Relaxed point defects in ZnMg4O5 (R-3m)

Each is one defect in a periodic cell, named by the atoms that it adds and removes. Nearby atoms may have rearranged, and its site needn't be the most stable one. Unless it was free, the lattice is the bulk crystal's, which may come from another functional.

O in place of one Mg atom (Mg47O61Zn12, charge -2), loosely relaxed in r2SCAN:
120
Lattice="8.951 5.1678 0 0 10.3357 0 0 3.4452 12.1638" pbc="T T T"
Zn 1.543 2.578 0.031
Zn 6.024 5.167 0.029
Zn 4.444 7.706 0.029
Zn 7.457 7.761 0.036
Zn 2.931 10.319 0.031
Zn 4.525 12.869 0.042
Zn 1.412 7.673 0.128
Zn 7.543 12.932 0.06
O 1.767 5.964 1.14
O 0.015 8.791 1.144
O 0.013 3.413 1.261
O 3.009 3.422 1.277
O 4.553 6.03 1.283
O 7.46 6.052 1.284
O 2.995 8.621 1.27
O 5.951 8.58 1.266
O 6.875 11.122 1.283
O 1.494 11.223 1.285
O 4.385 11.196 1.284
O 8.361 11.315 1.318
O 5.972 13.794 1.279
Mg 1.435 4.418 2.437
Mg 0.001 1.724 2.464
Mg 4.463 4.338 2.463
Mg 2.943 6.911 2.468
Mg 5.982 6.899 2.47
Mg 1.462 9.414 2.457
Mg 4.487 9.493 2.459
Mg 7.517 9.559 2.467
Mg 2.95 12.065 2.473
Mg 7.501 14.575 2.457
Mg 5.905 12.147 2.581
O 1.489 2.566 3.683
O 2.982 5.183 3.677
O 5.951 5.188 3.686
O 7.455 7.741 3.677
O 1.596 7.816 3.735
O 4.496 7.766 3.678
O 5.949 10.346 3.717
O 2.993 10.354 3.688
O 4.43 12.947 3.698
O 8.948 15.499 3.672
O 0.003 5.04 3.778
O 7.336 12.991 3.755
Mg 1.444 6.064 4.791
Mg 0 8.56 4.79
Mg 7.503 11.229 4.8
Mg 0.002 3.421 4.889
Mg 2.955 3.461 4.87
Mg 7.455 6.02 4.871
Mg 4.466 6.051 4.874
Mg 2.999 8.629 4.884
Mg 5.981 8.625 4.874
Mg 1.492 11.183 4.873
Mg 4.471 11.205 4.898
Mg 5.948 13.816 4.909
O 1.504 4.298 6.11
O 4.472 4.32 6.101
O 0.001 6.897 6.083
O 2.999 6.893 6.105
O 5.967 6.898 6.1
O 1.497 9.49 6.106
O 4.477 9.48 6.104
O 7.451 9.464 6.114
O 0.001 12.055 6.095
O 2.985 12.062 6.101
O 5.952 12.068 6.115
O 7.456 14.662 6.11
Mg 0.004 5.166 7.267
Mg 2.978 5.175 7.279
Mg 1.497 7.757 7.27
Mg 4.48 7.759 7.297
Mg 7.461 7.753 7.299
Mg 0.003 10.333 7.286
Mg 2.988 10.342 7.298
Mg 5.98 10.343 7.281
Mg 1.499 12.921 7.297
Mg 4.474 12.927 7.302
Mg 7.464 12.928 7.273
Mg 5.973 15.516 7.302
O 0.007 3.448 8.504
O 1.496 6.027 8.49
O 4.481 6.035 8.507
O 0.008 8.611 8.494
O 2.993 8.615 8.502
O 5.969 8.618 8.507
O 1.503 11.206 8.494
O 4.488 11.201 8.498
O 7.469 11.199 8.498
O 2.995 13.787 8.503
O 5.975 13.788 8.51
O 7.463 16.375 8.502
Mg 1.506 4.308 9.711
Mg 0.008 6.878 9.69
Mg 2.997 6.886 9.708
Mg 5.981 6.892 9.731
Mg 1.518 9.493 9.706
Mg 4.494 9.482 9.712
Mg 7.466 9.475 9.714
Mg 5.978 12.048 9.698
Mg 0.017 12.068 9.728
Mg 2.983 12.056 9.732
Mg 4.476 14.653 9.708
Mg 7.476 14.655 9.721
O 1.508 7.723 10.836
O 0.021 10.354 10.843
O 0.012 5.172 10.891
O 2.996 5.171 10.889
O 4.489 7.751 10.894
O 7.45 7.764 10.872
O 3.021 10.344 10.859
O 5.986 10.345 10.89
O 1.518 12.936 10.872
O 4.477 12.916 10.868
O 7.479 12.915 10.878
O 5.981 15.514 10.885
Zn 0.015 3.496 12.147
Zn 0.151 8.533 12.06
Zn 3.101 8.586 12.15
Zn 5.876 13.684 12.061

O in place of one Mg atom (Mg47O61Zn12, charge -4), loosely relaxed in r2SCAN:
120
Lattice="8.951 5.1678 0 0 10.3357 0 0 3.4452 12.1638" pbc="T T T"
Zn 1.527 2.53 0.046
Zn 6.076 5.108 0.041
Zn 2.862 10.256 0.047
Zn 4.334 7.588 0.078
Zn 7.405 7.706 0.051
Zn 4.583 12.77 0.067
Zn 7.64 12.597 0.358
Zn 1.232 7.366 0.457
O 6.639 11.199 1.148
O 2.343 6.013 1.167
O 8.95 8.499 1.23
O 8.941 13.923 1.198
O 2.981 3.402 1.258
O 4.797 6.04 1.29
O 7.524 6.023 1.307
O 3.023 8.642 1.331
O 5.97 8.585 1.27
O 1.43 11.187 1.308
O 4.17 11.193 1.283
O 5.922 13.814 1.315
O 0.014 5.962 1.351
Mg 1.353 4.688 2.264
Mg 7.609 9.88 2.26
Mg 4.425 4.386 2.417
Mg 4.52 9.544 2.433
Mg 6.07 6.936 2.48
Mg 8.95 6.911 2.477
Mg 1.472 9.431 2.47
Mg 2.885 12.093 2.474
Mg 7.47 14.596 2.466
Mg 3.093 6.997 2.572
Mg 5.86 12.164 2.556
O 1.476 2.532 3.722
O 3.004 5.215 3.712
O 5.964 5.191 3.723
O 7.476 7.698 3.728
O 4.538 7.796 3.715
O 2.987 10.361 3.727
O 5.947 10.386 3.707
O 4.408 12.959 3.704
O 8.949 15.482 3.703
O 1.617 7.827 3.754
O 8.949 10.233 3.814
O 7.33 12.995 3.753
Mg 2.93 3.477 4.841
Mg 1.453 6.069 4.793
Mg 6.021 8.647 4.841
Mg 7.493 11.239 4.792
Mg 8.948 13.731 4.788
Mg 7.462 6.016 4.89
Mg 4.492 6.053 4.89
Mg 8.95 8.588 4.85
Mg 3.01 8.657 4.904
Mg 1.484 11.182 4.89
Mg 4.46 11.223 4.89
Mg 5.932 13.823 4.896
O 1.5 4.307 6.108
O 4.467 4.324 6.103
O 2.999 6.908 6.104
O 5.968 6.902 6.115
O 1.494 9.498 6.125
O 4.482 9.493 6.104
O 7.447 9.474 6.107
O 2.977 12.068 6.112
O 5.949 12.079 6.104
O 8.948 12.082 6.08
O 7.45 14.664 6.12
O 8.95 17.223 6.118
Mg 2.973 5.18 7.267
Mg 1.492 7.771 7.274
Mg 4.483 7.766 7.295
Mg 7.46 7.761 7.304
Mg 8.947 10.339 7.25
Mg 2.985 10.354 7.314
Mg 5.977 10.351 7.268
Mg 1.487 12.928 7.303
Mg 4.461 12.933 7.295
Mg 7.454 12.94 7.274
Mg 5.963 15.522 7.311
Mg 8.945 15.511 7.31
O 1.484 6.035 8.465
O 4.459 6.041 8.471
O 2.986 8.618 8.482
O 5.966 8.628 8.487
O 8.949 8.63 8.487
O 1.489 11.217 8.502
O 4.49 11.211 8.472
O 7.463 11.205 8.466
O 2.979 13.796 8.487
O 5.956 13.789 8.482
O 8.949 13.791 8.489
O 7.454 16.386 8.503
Mg 1.487 4.327 9.71
Mg 2.99 6.88 9.685
Mg 1.512 9.519 9.741
Mg 4.508 9.492 9.7
Mg 7.463 9.492 9.711
Mg 8.948 12.043 9.66
Mg 5.954 12.05 9.695
Mg 4.44 14.66 9.703
Mg 7.429 14.68 9.733
Mg 5.989 6.894 9.755
Mg 0 12.077 9.794
Mg 2.953 12.057 9.761
O 1.492 7.738 10.807
O 4.493 7.745 10.831
O 3.054 10.337 10.787
O 4.449 12.914 10.833
O 7.453 12.902 10.803
O 1.499 12.998 10.847
O 5.9 15.517 10.792
O 8.94 15.525 10.849
O 2.959 5.197 10.858
O 7.445 7.818 10.855
O 5.991 10.36 10.857
O 8.949 10.363 10.862
Zn 3.137 8.454 12.026
Zn 8.93 13.577 11.961
Zn 5.774 13.625 12.062
Zn -0.001 13.772 12.144

O in place of one Mg atom (Mg47O61Zn12, charge +1, atomic moments summing to 0.9 μB), loosely relaxed in r2SCAN:
120
Lattice="8.951 5.1678 0 0 10.3357 0 0 3.4452 12.1638" pbc="T T T"
Zn 5.981 5.198 0.006
Zn 1.467 7.737 0.04
Zn 7.448 7.775 0.013
Zn 4.483 12.892 0.007
O 1.633 5.945 1.111
O 8.947 13.949 1.111
O 2.995 3.448 1.243
O 2.99 8.616 1.246
O 4.508 6.037 1.26
O 7.465 6.052 1.256
O 6.001 8.678 1.259
O 8.946 8.66 1.257
O 1.51 11.217 1.253
O 4.542 11.198 1.26
O 6.006 13.75 1.258
O 7.621 11.289 1.433
O 8.563 11.829 2.224
Mg 0.012 1.711 2.459
Mg 1.475 4.338 2.459
Mg 4.474 4.326 2.46
Mg 2.936 6.906 2.468
Mg 5.962 6.885 2.469
Mg 1.479 9.418 2.468
Mg 7.476 9.398 2.534
Mg 4.483 9.479 2.462
Mg 2.977 12.052 2.471
Mg 5.91 12.111 2.536
Mg 7.48 14.616 2.46
O 2.972 5.174 3.644
O 0.002 10.321 3.647
O 5.995 10.351 3.65
O 1.487 2.57 3.653
O 5.957 5.168 3.658
O 7.458 7.718 3.669
O 1.583 7.802 3.714
O 4.502 7.76 3.652
O 8.944 10.217 3.733
O 3.002 10.351 3.65
O 4.443 12.936 3.666
O 7.352 12.976 3.735
Mg 1.47 6.063 4.819
Mg 0.019 8.573 4.82
Mg 0.004 3.393 4.913
Mg 2.96 3.452 4.872
Mg 4.463 6.04 4.87
Mg 7.455 6.004 4.877
Mg 2.999 8.619 4.879
Mg 5.966 8.604 4.888
Mg 1.494 11.174 4.873
Mg 4.468 11.198 4.885
Mg 7.477 11.21 4.858
Mg 5.927 13.81 4.914
O 1.486 4.296 6.082
O 4.462 4.309 6.087
O 2.991 6.883 6.09
O 5.964 6.884 6.088
O 1.49 9.475 6.091
O 4.481 9.477 6.08
O 7.45 9.463 6.088
O 2.978 12.054 6.083
O 5.951 12.057 6.09
O 8.948 12.055 6.073
O 7.45 14.641 6.092
O 8.947 17.209 6.088
Mg 2.972 5.166 7.269
Mg 1.495 7.748 7.271
Mg 4.469 7.747 7.282
Mg 7.452 7.743 7.292
Mg 2.975 10.328 7.282
Mg 5.968 10.336 7.28
Mg 8.949 10.33 7.268
Mg 1.491 12.909 7.287
Mg 4.463 12.916 7.291
Mg 7.455 12.919 7.274
Mg 5.963 15.504 7.294
Mg 8.948 15.49 7.278
O 1.486 6.015 8.494
O 4.477 6.023 8.517
O 2.987 8.606 8.499
O 5.955 8.611 8.501
O 8.946 8.611 8.497
O 1.482 11.187 8.512
O 4.466 11.189 8.497
O 7.46 11.2 8.511
O 2.977 13.775 8.496
O 5.963 13.778 8.514
O 8.943 13.775 8.509
O 7.455 16.358 8.519
Mg 1.495 4.295 9.687
Mg 0.002 6.878 9.678
Mg 2.98 6.875 9.686
Mg 5.957 6.893 9.69
Mg 1.496 9.465 9.688
Mg 4.475 9.476 9.691
Mg 7.447 9.478 9.688
Mg 2.969 12.049 9.695
Mg 5.955 12.045 9.685
Mg 0.001 12.061 9.693
Mg 4.458 14.634 9.686
Mg 7.456 14.637 9.707
O 0.002 5.152 10.91
O 2.993 5.15 10.897
O 1.501 7.713 10.85
O 4.465 7.752 10.913
O 7.434 7.78 10.864
O 2.978 10.313 10.889
O 5.963 10.351 10.899
O 1.48 12.912 10.887
O 4.443 12.896 10.873
O 7.454 12.94 10.938
O 5.985 15.482 10.943
O 8.925 15.49 10.945
Zn 0.004 3.512 12.128
Zn 0.108 8.549 12.076
Zn 3.049 8.592 12.127
Zn 5.843 13.709 12.071
Zn 7.46 16.476 12.082
Zn 1.523 6.029 12.157
Zn 4.454 11.168 12.162
Zn 2.942 13.767 12.157

O in place of one Mg atom (Mg47O61Zn12, charge -1, atomic moments summing to 0.9 μB), loosely relaxed in r2SCAN:
120
Lattice="8.951 5.1678 0 0 10.3357 0 0 3.4452 12.1638" pbc="T T T"
Zn 1.533 2.6 0.023
Zn 6.009 5.191 0.027
Zn 4.464 7.726 0.027
Zn 7.454 7.792 0.034
Zn 2.954 10.329 0.024
Zn 4.502 12.89 0.035
Zn 1.467 7.736 0.051
O 1.688 5.95 1.119
O 0.028 8.816 1.116
O 8.266 11.659 1.223
O 2.996 3.428 1.272
O 4.507 6.016 1.278
O 7.454 6.053 1.273
O 2.986 8.611 1.265
O 5.941 8.578 1.286
O 8.941 8.643 1.263
O 1.495 11.226 1.274
O 4.431 11.191 1.285
O 5.988 13.754 1.264
O 7.042 10.954 1.411
Mg 0 1.706 2.466
Mg 4.462 4.315 2.467
Mg 1.437 4.375 2.462
Mg 2.921 6.904 2.474
Mg 5.957 6.871 2.477
Mg 1.471 9.408 2.471
Mg 4.471 9.471 2.476
Mg 2.96 12.056 2.476
Mg 7.491 14.56 2.462
Mg 7.477 9.406 2.575
Mg 5.918 12.108 2.576
O 1.483 2.56 3.672
O 2.967 5.171 3.663
O 5.942 5.172 3.676
O 4.485 7.748 3.681
O 7.447 7.708 3.689
O 1.583 7.803 3.73
O 8.934 10.198 3.748
O 2.984 10.344 3.678
O 5.93 10.313 3.732
O 4.431 12.931 3.688
O 7.333 12.974 3.749
O 8.945 15.485 3.662
Mg 1.434 6.052 4.793
Mg 7.493 11.216 4.804
Mg 8.943 13.717 4.795
Mg 0.006 3.416 4.905
Mg 2.958 3.451 4.873
Mg 4.456 6.037 4.877
Mg 7.451 6.004 4.875
Mg 2.988 8.615 4.889
Mg 5.959 8.607 4.905
Mg 1.488 11.174 4.874
Mg 4.467 11.193 4.903
Mg 5.946 13.8 4.907
O 1.501 4.295 6.103
O 4.471 4.312 6.097
O 2.992 6.885 6.106
O 5.963 6.888 6.102
O 1.494 9.481 6.101
O 4.468 9.47 6.11
O 7.451 9.459 6.115
O 0.001 12.049 6.092
O 2.984 12.058 6.094
O 5.952 12.06 6.116
O 8.948 12.054 6.08
O 7.454 14.654 6.106
Mg 0.005 5.167 7.271
Mg 2.98 5.172 7.277
Mg 1.494 7.752 7.27
Mg 4.476 7.753 7.3
Mg 7.462 7.75 7.297
Mg 0.005 10.328 7.28
Mg 2.988 10.338 7.295
Mg 5.977 10.342 7.284
Mg 1.504 12.918 7.291
Mg 4.478 12.923 7.299
Mg 7.465 12.924 7.275
Mg 5.974 15.51 7.3
O 0.012 3.451 8.501
O 1.501 6.027 8.496
O 4.488 6.033 8.517
O 0.012 8.611 8.496
O 2.996 8.614 8.507
O 5.971 8.62 8.509
O 1.513 11.207 8.488
O 4.49 11.204 8.507
O 7.472 11.205 8.51
O 3 13.787 8.502
O 5.98 13.79 8.52
O 7.466 16.375 8.503
Mg 1.514 4.313 9.702
Mg 0.016 6.891 9.696
Mg 2.998 6.888 9.705
Mg 5.977 6.9 9.708
Mg 1.525 9.49 9.693
Mg 4.497 9.488 9.709
Mg 7.47 9.487 9.705
Mg 0.035 12.073 9.694
Mg 2.997 12.062 9.719
Mg 5.985 12.06 9.707
Mg 4.483 14.652 9.707
Mg 7.49 14.658 9.714
O 0.051 10.361 10.826
O 0.019 5.179 10.896
O 3.008 5.172 10.897
O 1.516 7.732 10.858
O 4.497 7.756 10.903
O 7.458 7.778 10.861
O 3.023 10.347 10.877
O 5.99 10.352 10.899
O 1.526 12.94 10.871
O 4.489 12.925 10.884
O 7.497 12.947 10.916
O 6.009 15.519 10.92
Zn 0.034 3.543 12.137
Zn 0.154 8.595 12.094
Zn 3.091 8.589 12.141
Zn 5.885 13.734 12.093
Zn 7.518 16.499 12.095

O in place of one Mg atom (Mg47O61Zn12, charge -3, atomic moments summing to 0.9 μB), loosely relaxed in r2SCAN:
120
Lattice="8.951 5.1678 0 0 10.3357 0 0 3.4452 12.1638" pbc="T T T"
Zn 1.518 2.563 0.039
Zn 6.046 5.135 0.038
Zn 4.398 7.664 0.043
Zn 7.415 7.731 0.039
Zn 2.889 10.29 0.037
Zn 4.53 12.839 0.038
Zn 7.568 12.745 0.225
Zn 1.321 7.524 0.291
O 2.11 5.983 1.188
O 8.945 8.545 1.247
O 6.868 11.171 1.169
O 8.944 13.949 1.168
O 2.998 3.405 1.261
O 4.667 6.035 1.284
O 7.484 6.04 1.296
O 3.004 8.634 1.297
O 5.948 8.583 1.265
O 1.463 11.207 1.297
O 4.288 11.198 1.28
O 5.941 13.803 1.291
O 0.015 6.061 1.376
Mg 4.446 4.351 2.442
Mg 1.39 4.538 2.368
Mg 4.498 9.518 2.447
Mg 7.56 9.717 2.364
Mg 6.026 6.916 2.471
Mg 8.948 6.904 2.468
Mg 3.045 6.961 2.536
Mg 1.464 9.417 2.462
Mg 2.924 12.081 2.47
Mg 5.911 12.127 2.526
Mg 7.482 14.584 2.461
O 1.483 2.558 3.698
O 2.998 5.195 3.705
O 5.958 5.19 3.703
O 7.464 7.724 3.7
O 4.518 7.782 3.697
O 2.991 10.359 3.704
O 5.953 10.365 3.698
O 4.431 12.948 3.693
O 8.95 15.492 3.685
O 1.611 7.822 3.752
O 8.948 10.215 3.809
O 7.337 12.99 3.751
Mg 1.449 6.064 4.796
Mg 7.498 11.233 4.796
Mg 8.949 13.729 4.788
Mg 2.945 3.469 4.854
Mg 4.479 6.048 4.885
Mg 7.459 6.016 4.877
Mg 3.004 8.647 4.897
Mg 6.003 8.637 4.854
Mg 8.949 8.586 4.874
Mg 1.489 11.185 4.877
Mg 4.47 11.217 4.884
Mg 5.942 13.814 4.895
O 1.502 4.299 6.115
O 4.47 4.32 6.101
O 2.997 6.901 6.106
O 5.967 6.898 6.104
O 1.494 9.497 6.115
O 4.477 9.489 6.101
O 7.443 9.467 6.114
O 2.98 12.067 6.103
O 5.949 12.07 6.107
O 8.948 12.072 6.084
O 7.453 14.663 6.115
O 8.949 17.223 6.104
Mg 2.973 5.177 7.275
Mg 1.49 7.766 7.272
Mg 4.479 7.763 7.296
Mg 7.457 7.756 7.303
Mg 5.973 10.345 7.275
Mg 8.947 10.332 7.259
Mg 2.982 10.35 7.306
Mg 1.49 12.925 7.304
Mg 4.466 12.931 7.298
Mg 7.455 12.933 7.273
Mg 5.965 15.516 7.305
Mg 8.949 15.507 7.299
O 1.484 6.033 8.478
O 4.465 6.039 8.486
O 2.983 8.618 8.492
O 5.962 8.621 8.496
O 8.947 8.621 8.499
O 1.493 11.212 8.5
O 4.482 11.208 8.486
O 7.46 11.2 8.478
O 2.984 13.791 8.497
O 5.963 13.787 8.495
O 8.948 13.786 8.491
O 7.453 16.379 8.499
Mg 1.489 4.317 9.713
Mg 2.982 6.884 9.696
Mg 5.98 6.892 9.746
Mg 1.505 9.505 9.728
Mg 4.492 9.489 9.704
Mg 7.456 9.48 9.714
Mg 8.946 12.042 9.673
Mg 5.96 12.051 9.702
Mg 4.453 14.657 9.708
Mg 7.441 14.67 9.725
Mg 0.001 12.07 9.769
Mg 2.96 12.058 9.754
O 1.484 7.735 10.832
O 3.026 10.341 10.831
O 7.457 12.903 10.832
O 5.926 15.517 10.835
O 2.967 5.187 10.873
O 4.48 7.748 10.855
O 7.44 7.787 10.869
O 5.978 10.348 10.872
O 8.945 10.351 10.877
O 4.463 12.917 10.86
O 1.501 12.97 10.861
O 8.948 15.522 10.854
Zn 8.94 13.624 11.985
Zn 0 3.467 12.14
Zn 3.134 8.52 12.081
Zn 5.8 13.692 12.099

O in place of one Zn atom (Mg48O61Zn11, charge +2), loosely relaxed in r2SCAN:
120
Lattice="8.951 5.1678 0 0 10.3357 0 0 3.4452 12.1638" pbc="T T T"
O 0.265 0.453 0
Zn 1.614 2.787 0.001
Zn 6.083 5.147 0.003
Zn 3.018 5.222 0.002
Zn 4.469 7.72 -0.001
Zn 1.423 7.825 0
Zn 5.976 10.361 0.003
Zn 8.937 10.372 0.002
Zn 7.375 7.778 0.088
O 1.222 11.184 0.969
O 1.482 5.993 1.241
O 8.925 8.595 1.234
O 2.935 8.663 1.236
O 2.98 3.431 1.296
O 4.439 6.06 1.27
O 7.309 6.116 1.347
O 5.915 8.661 1.268
O 4.398 11.223 1.251
O 7.42 11.184 1.251
O 8.928 13.67 1.327
O 5.947 13.788 1.263
Mg 7.465 14.653 2.422
Mg 1.48 4.31 2.477
Mg 4.484 4.34 2.465
Mg 2.947 6.885 2.465
Mg 5.886 6.921 2.511
Mg 8.834 6.92 2.489
Mg 1.42 9.4 2.452
Mg 4.43 9.5 2.46
Mg 7.422 9.494 2.48
Mg 8.923 12.032 2.473
Mg 3.076 12.13 2.544
Mg 5.98 12.076 2.465
O 1.473 2.559 3.605
O 2.926 10.367 3.592
O 8.939 15.519 3.616
O 2.969 5.162 3.669
O 5.946 5.182 3.671
O 1.479 7.737 3.669
O 4.43 7.77 3.661
O 7.421 7.782 3.68
O 8.934 10.324 3.662
O 5.938 10.352 3.661
O 4.489 12.937 3.68
O 7.445 12.918 3.675
Mg 2.986 3.458 4.896
Mg 1.479 6.025 4.889
Mg 4.456 6.028 4.892
Mg 7.433 6.03 4.877
Mg 2.962 8.613 4.87
Mg 5.943 8.625 4.887
Mg 8.931 8.618 4.89
Mg 1.474 11.197 4.852
Mg 4.481 11.202 4.893
Mg 7.449 11.202 4.891
Mg 5.97 13.79 4.874
Mg 8.932 13.778 4.873
O 1.486 4.297 6.091
O 2.969 6.882 6.097
O 5.951 6.895 6.083
O 8.942 6.894 6.07
O 1.484 9.479 6.059
O 4.458 9.477 6.071
O 7.45 9.477 6.101
O 2.983 12.056 6.065
O 5.974 12.054 6.101
O 8.947 12.052 6.103
O 4.477 14.64 6.092
O 7.457 14.647 6.072
Mg 2.99 5.158 7.29
Mg 4.468 7.747 7.285
Mg 7.449 7.739 7.288
Mg 1.496 7.763 7.268
Mg 2.982 10.327 7.268
Mg 5.969 10.325 7.294
Mg 8.95 10.321 7.31
Mg 1.493 12.9 7.279
Mg 4.493 12.912 7.283
Mg 7.458 12.931 7.274
Mg 5.972 15.502 7.283
Mg 8.948 15.511 7.278
O 0.008 3.443 8.543
O 4.467 6.012 8.516
O 0.007 8.634 8.483
O 2.979 8.603 8.499
O 5.951 8.603 8.497
O 1.505 11.19 8.484
O 4.506 11.175 8.503
O 3.018 13.763 8.488
O 5.992 13.767 8.509
O 7.46 16.355 8.49
O 1.472 5.997 8.564
O 7.509 11.165 8.571
Mg 0.012 7.007 9.619
Mg 1.565 4.217 9.677
Mg 2.986 6.882 9.691
Mg 5.952 6.858 9.693
Mg 4.484 9.445 9.7
Mg 7.426 9.378 9.709
Mg 1.511 9.5 9.696
Mg 3.044 12.005 9.653
Mg 6.01 12.035 9.706
Mg 0 12.068 9.738
Mg 4.508 14.62 9.688
Mg 7.466 14.66 9.701
O 7.374 7.679 10.835
O 1.633 12.823 10.815
O 2.982 5.124 10.937
O 1.479 7.739 10.867
O 4.445 7.722 10.926
O 0.013 10.319 10.896
O 3.022 10.318 10.894
O 6.031 10.315 10.926
O 4.54 12.89 10.896
O 7.517 12.861 10.913
O 5.974 15.463 10.913
O 0.126 4.929 11.19
Zn 3.048 13.704 12.072
Zn 4.524 16.367 12.161
Zn 7.523 16.471 12.162

O in place of one Zn atom (Mg48O61Zn11, charge -2), loosely relaxed in r2SCAN:
120
Lattice="8.951 5.1678 0 0 10.3357 0 0 3.4452 12.1638" pbc="T T T"
Zn 3.005 5.181 0.012
Zn 6.171 5.184 0.028
Zn 4.437 7.748 0.006
Zn 1.414 7.852 0.012
Zn 8.949 10.305 0.032
Zn 2.767 10.354 0.022
Zn 5.94 10.35 0.011
Zn 4.505 12.914 0.005
Zn 7.533 13.026 0.014
Zn 1.562 2.572 0.13
Zn 7.376 7.741 0.132
O 3.005 3.461 1.295
O 1.499 6.014 1.276
O 4.448 6.047 1.282
O 2.977 8.614 1.28
O 5.942 8.63 1.296
O 4.499 11.215 1.282
O 7.451 11.181 1.275
O 8.949 13.679 1.347
O 5.969 13.78 1.281
O 7.315 6.054 1.449
O 8.95 8.673 1.381
O 1.628 11.222 1.445
Mg 4.492 4.326 2.443
Mg 8.949 6.839 2.386
Mg 2.961 6.895 2.444
Mg 1.453 9.485 2.416
Mg 4.454 9.494 2.442
Mg 5.986 12.06 2.443
Mg 7.494 14.652 2.416
Mg 1.493 4.306 2.484
Mg 5.919 6.894 2.504
Mg 7.456 9.474 2.485
Mg 8.95 12.031 2.459
Mg 3.026 12.062 2.501
O 1.505 2.593 3.709
O -0.001 5.179 3.702
O 2.981 5.168 3.681
O 5.934 5.15 3.713
O 1.498 7.741 3.684
O 4.465 7.753 3.68
O 7.443 7.76 3.708
O 3.013 10.318 3.712
O 5.966 10.334 3.681
O 4.481 12.919 3.678
O 7.449 12.908 3.683
O 8.948 15.485 3.685
Mg 2.984 3.439 4.883
Mg 1.489 6.026 4.884
Mg 4.469 6.02 4.882
Mg 7.456 6.014 4.859
Mg 2.983 8.608 4.868
Mg 5.964 8.607 4.884
Mg 8.949 8.595 4.871
Mg 1.491 11.181 4.858
Mg 4.479 11.186 4.882
Mg 7.458 11.192 4.883
Mg 5.964 13.774 4.866
Mg 8.949 13.771 4.864
O 1.496 4.293 6.084
O 2.995 6.885 6.076
O 5.961 6.873 6.092
O 1.492 9.456 6.086
O 4.477 9.462 6.093
O 7.451 9.461 6.084
O 2.986 12.041 6.09
O 5.952 12.052 6.075
O 8.948 12.057 6.081
O 4.472 14.63 6.093
O 7.453 14.623 6.085
O 8.949 17.192 6.069
Mg 2.988 5.156 7.289
Mg 1.5 7.741 7.28
Mg 4.47 7.735 7.298
Mg 7.46 7.712 7.282
Mg 2.98 10.314 7.298
Mg 5.96 10.324 7.29
Mg 8.949 10.315 7.303
Mg 1.487 12.88 7.281
Mg 4.478 12.903 7.297
Mg 7.446 12.909 7.28
Mg 5.966 15.481 7.3
Mg 8.948 15.49 7.299
O 1.527 6.036 8.427
O 8.949 8.535 8.422
O 7.419 11.205 8.427
O 4.471 6.003 8.5
O 2.979 8.594 8.502
O 5.941 8.586 8.478
O 1.497 11.16 8.485
O 4.475 11.171 8.5
O 3.006 13.754 8.476
O 5.967 13.761 8.503
O 8.948 13.78 8.492
O 7.448 16.328 8.486
Mg 1.553 4.196 9.679
Mg 5.933 6.841 9.719
Mg 2.953 6.855 9.727
Mg 4.47 9.432 9.74
Mg 7.395 9.365 9.68
Mg 1.494 9.474 9.736
Mg 3.012 12.01 9.717
Mg 5.991 12.021 9.727
Mg 8.948 12.126 9.653
Mg 4.475 14.6 9.74
Mg 7.45 14.642 9.737
Mg 8.948 17.252 9.766
O 8.95 10.318 10.303
O 7.362 7.675 10.816
O 1.582 12.841 10.815
O 2.971 5.137 10.889
O 1.472 7.719 10.901
O 4.44 7.712 10.897
O 2.991 10.298 10.895
O 5.973 10.303 10.89
O 4.503 12.879 10.897
O 7.472 12.886 10.901
O 5.952 15.466 10.896
O 8.947 15.482 10.895
O 8.943 10.145 11.751
